Relaxed crystal structures

LaCo2GeN (Cmcm), relaxed in r2SCAN:
{"group": "Cmcm", "cell": {"a": 3.849, "b": 11.12, "c": 6.896}, "sites": [["La", "4c", 0, 0.4478, 0.25], ["Co", "8f", 0, 0.1606, 0.0586], ["Ge", "4c", 0, 0.7264, 0.25], ["N", "4a", 0, 0, 0]]}

KFe2GeN (Cmcm), relaxed in r2SCAN:
{"group": "Cmcm", "cell": {"a": 4.204, "b": 11.114, "c": 6.84}, "sites": [["K", "4c", 0, 0.445, 0.25], ["Fe", "8f", 0, 0.1523, 0.0664], ["Ge", "4c", 0, 0.7234, 0.25], ["N", "4a", 0, 0, 0]]}

CaCo2GeN (Cmcm), relaxed in r2SCAN:
{"group": "Cmcm", "cell": {"a": 3.701, "b": 10.757, "c": 6.786}, "sites": [["Ca", "4c", 0, 0.4541, 0.25], ["Co", "8f", 0, 0.1582, 0.0548], ["Ge", "4c", 0, 0.7304, 0.25], ["N", "4a", 0, 0, 0]]}
